Relaxed surfaces of RhPb (P6/mmm)

Miller indices refer to the conventional cell with roughly a = 5.7 Å, c = 4.4 Å. A slab's termination, or an adsorbate's site, needn't be the most stable one. Unless it was free, the lattice is the bulk crystal's, which may come from another functional.

A (10-10) slab (12 Pb and 12 Rh atoms), relaxed in RPBE with the first 8 atoms held:
24
Lattice="5.8 0 0 0 9.1174 0 0 0 24.466" pbc="T T F"
Pb 0 2.279 10.559
Pb 0 6.838 10.559
Rh 0 0 12.233
Pb 2.9 0 12.233
Rh 0 4.559 12.233
Pb 2.9 4.559 12.233
Pb 0 2.279 13.907
Pb 0 6.838 13.907
Pb 0 0 7.385
Rh 2.9 0 7.408
Pb 2.9 2.41 8.65
Pb 2.9 6.707 8.65
Rh 1.477 0 9.8
Rh 4.323 0 9.8
Rh 1.517 4.559 9.881
Rh 4.283 4.559 9.881
Rh 1.517 0 14.585
Rh 4.283 0 14.585
Rh 1.477 4.559 14.666
Rh 4.323 4.559 14.666
Pb 2.9 2.148 15.816
Pb 2.9 6.969 15.816
Pb 0 4.559 17.081
Rh 2.9 4.559 17.058

A (10-10) slab with CO added as an adsorbate (1 C, 1 O, 12 Pb and 12 Rh atoms), relaxed in RPBE with the first 14 atoms held:
26
Lattice="5.8 0 0 0 9.1174 0 0 0 24.466" pbc="T T F"
Pb 0 0 6.135
Rh 2.9 0 6.158
Pb 2.9 2.41 7.4
Pb 2.9 6.707 7.4
Rh 1.477 0 8.55
Rh 4.323 0 8.55
Rh 1.517 4.559 8.631
Rh 4.283 4.559 8.631
Pb 0 2.279 9.309
Pb 0 6.838 9.309
Rh 0 0 10.983
Pb 2.9 0 10.983
Rh 0 4.559 10.983
Pb 2.9 4.559 10.983
Pb 0 2.253 12.802
Pb 0 6.857 12.803
Rh 1.495 4.554 13.399
Rh 4.305 4.554 13.398
Rh 1.537 9.113 13.352
Rh 4.263 9.113 13.352
Pb 2.9 2.15 14.661
Pb 2.9 6.956 14.659
Pb 0.002 4.551 15.816
Rh 2.901 4.554 15.986
C 2.907 4.566 17.867
O 2.914 4.576 19.03

A (10-10) slab with CO added as an adsorbate (1 C, 1 O, 12 Pb and 12 Rh atoms), relaxed in RPBE with the first 14 atoms held:
26
Lattice="5.8 0 0 0 9.1174 0 0 0 24.466" pbc="T T F"
Pb 0 0 6.135
Rh 2.9 0 6.158
Pb 2.9 2.41 7.4
Pb 2.9 6.707 7.4
Rh 1.477 0 8.55
Rh 4.323 0 8.55
Rh 1.517 4.559 8.631
Rh 4.283 4.559 8.631
Pb 0 2.279 9.309
Pb 0 6.838 9.309
Rh 0 0 10.983
Pb 2.9 0 10.983
Rh 0 4.559 10.983
Pb 2.9 4.559 10.983
Pb 5.799 2.304 12.709
Pb 5.799 6.814 12.709
Rh 1.493 4.559 13.418
Rh 4.305 4.559 13.418
Rh 1.379 0 13.674
Rh 4.417 0 13.671
Pb 2.898 2.095 14.759
Pb 2.898 7.022 14.758
C 5.797 9.116 15.146
Rh 2.9 4.558 15.819
Pb -0.001 4.559 15.854
O 5.795 9.114 16.34

A (10-10) slab (12 Pb and 12 Rh atoms), relaxed in RPBE with the first 14 atoms held:
24
Lattice="5.8 0 0 0 9.1174 0 0 0 24.466" pbc="T T F"
Pb 0 0 6.135
Rh 2.9 0 6.158
Pb 2.9 2.41 7.4
Pb 2.9 6.707 7.4
Rh 1.477 0 8.55
Rh 4.323 0 8.55
Rh 1.517 4.559 8.631
Rh 4.283 4.559 8.631
Pb 0 2.279 9.309
Pb 0 6.838 9.309
Rh 0 0 10.983
Pb 2.9 0 10.983
Rh 0 4.559 10.983
Pb 2.9 4.559 10.983
Pb 0 2.259 12.797
Pb 0 6.858 12.793
Rh 1.535 -0.001 13.349
Rh 4.265 -0.001 13.349
Rh 1.474 4.56 13.412
Rh 4.326 4.56 13.412
Pb 2.9 2.133 14.646
Pb 2.9 6.977 14.64
Rh 2.9 4.556 15.825
Pb 0 4.558 15.855
